Relaxed structures: MnFe15

In MnFe15, every Fe atom was replaced by Co, Ni or Pt. Each began in the structure of MnFe15, and the atoms and the lattice relaxed within its symmetry.

MnFe15 (Pm-3m), spin-polarized, relaxed in r2SCAN (VASP) (doubtful: the run may have ended in a false, metastable or unconverged electronic or spin state):
{"group": "Pm-3m", "cell": {"a": 5.768}, "sites": [["Fe", "1b", 0.5, 0.5, 0.5], ["Fe", "3c", 0, 0.5, 0.5], ["Fe", "3d", 0, 0, 0.5], ["Fe", "8g", 0.2538, 0.2538, 0.2538], ["Mn", "1a", 0, 0, 0]]}

MnFe15 (Pm-3m), spin-polarized, relaxed in PBEsol (VASP):
{"group": "Pm-3m", "cell": {"a": 5.57}, "sites": [["Fe", "1b", 0.5, 0.5, 0.5], ["Fe", "3c", 0, 0.5, 0.5], ["Fe", "3d", 0, 0, 0.5], ["Fe", "8g", 0.249, 0.249, 0.249], ["Mn", "1a", 0, 0, 0]]}

MnFe15 (Pm-3m), spin-polarized, relaxed in vdW-DF2 (VASP):
{"group": "Pm-3m", "cell": {"a": 5.77}, "sites": [["Fe", "1b", 0.5, 0.5, 0.5], ["Fe", "3c", 0, 0.5, 0.5], ["Fe", "3d", 0, 0, 0.5], ["Fe", "8g", 0.2486, 0.2486, 0.2486], ["Mn", "1a", 0, 0, 0]]}

MnCo15 (Pm-3m), spin-polarized, unstable to distortion according to a learned potential, relaxed in PBEsol (VASP):
{"group": "Pm-3m", "cell": {"a": 5.546}, "sites": [["Co", "1b", 0.5, 0.5, 0.5], ["Co", "3c", 0, 0.5, 0.5], ["Co", "3d", 0, 0, 0.5], ["Co", "8g", 0.2505, 0.2505, 0.2505], ["Mn", "1a", 0, 0, 0]]}

MnCo15 (Pm-3m), spin-polarized, unstable to distortion according to a learned potential, relaxed in vdW-DF2 (VASP):
{"group": "Pm-3m", "cell": {"a": 5.758}, "sites": [["Co", "1b", 0.5, 0.5, 0.5], ["Co", "3c", 0, 0.5, 0.5], ["Co", "3d", 0, 0, 0.5], ["Co", "8g", 0.2506, 0.2506, 0.2506], ["Mn", "1a", 0, 0, 0]]}

MnNi15 (Pm-3m), spin-polarized, unstable to distortion according to a learned potential, relaxed in PBEsol (VASP):
{"group": "Pm-3m", "cell": {"a": 5.526}, "sites": [["Mn", "1a", 0, 0, 0], ["Ni", "1b", 0.5, 0.5, 0.5], ["Ni", "3c", 0, 0.5, 0.5], ["Ni", "3d", 0, 0, 0.5], ["Ni", "8g", 0.2515, 0.2515, 0.2515]]}

MnNi15 (Pm-3m), spin-polarized, unstable to distortion according to a learned potential, relaxed in vdW-DF2 (VASP):
{"group": "Pm-3m", "cell": {"a": 5.766}, "sites": [["Mn", "1a", 0, 0, 0], ["Ni", "1b", 0.5, 0.5, 0.5], ["Ni", "3c", 0, 0.5, 0.5], ["Ni", "3d", 0, 0, 0.5], ["Ni", "8g", 0.2519, 0.2519, 0.2519]]}

MnPt15 (Pm-3m), spin-polarized, unstable to distortion according to a learned potential, relaxed in PBEsol (VASP):
{"group": "Pm-3m", "cell": {"a": 6.227}, "sites": [["Mn", "1a", 0, 0, 0], ["Pt", "1b", 0.5, 0.5, 0.5], ["Pt", "3c", 0, 0.5, 0.5], ["Pt", "3d", 0, 0, 0.5], ["Pt", "8g", 0.2468, 0.2468, 0.2468]]}

MnPt15 (Pm-3m), spin-polarized, unstable to distortion according to a learned potential, relaxed in vdW-DF2 (VASP):
{"group": "Pm-3m", "cell": {"a": 6.533}, "sites": [["Mn", "1a", 0, 0, 0], ["Pt", "1b", 0.5, 0.5, 0.5], ["Pt", "3c", 0, 0.5, 0.5], ["Pt", "3d", 0, 0, 0.5], ["Pt", "8g", 0.2459, 0.2459, 0.2459]]}

MnNi15 (Pm-3m), held on the lattice of MnFe15, spin-polarized, relaxed in r2SCAN (VASP) (doubtful: a control may not isolate what it is meant to, or may not be quite as described):
{"group": "Pm-3m", "cell": {"a": 5.707}, "sites": [["Mn", "1a", 0, 0, 0], ["Ni", "1b", 0.5, 0.5, 0.5], ["Ni", "3c", 0, 0.5, 0.5], ["Ni", "3d", 0, 0, 0.5], ["Ni", "8g", 0.2555, 0.2555, 0.2555]]}

MnNi15 (Pm-3m), held on the lattice of MnFe15, spin-polarized, relaxed in PBEsol (VASP):
{"group": "Pm-3m", "cell": {"a": 5.57}, "sites": [["Mn", "1a", 0, 0, 0], ["Ni", "1b", 0.5, 0.5, 0.5], ["Ni", "3c", 0, 0.5, 0.5], ["Ni", "3d", 0, 0, 0.5], ["Ni", "8g", 0.2519, 0.2519, 0.2519]]}

MnNi15 (Pm-3m), held on the lattice of MnFe15, spin-polarized, relaxed in vdW-DF2 (VASP):
{"group": "Pm-3m", "cell": {"a": 5.77}, "sites": [["Mn", "1a", 0, 0, 0], ["Ni", "1b", 0.5, 0.5, 0.5], ["Ni", "3c", 0, 0.5, 0.5], ["Ni", "3d", 0, 0, 0.5], ["Ni", "8g", 0.2519, 0.2519, 0.2519]]}
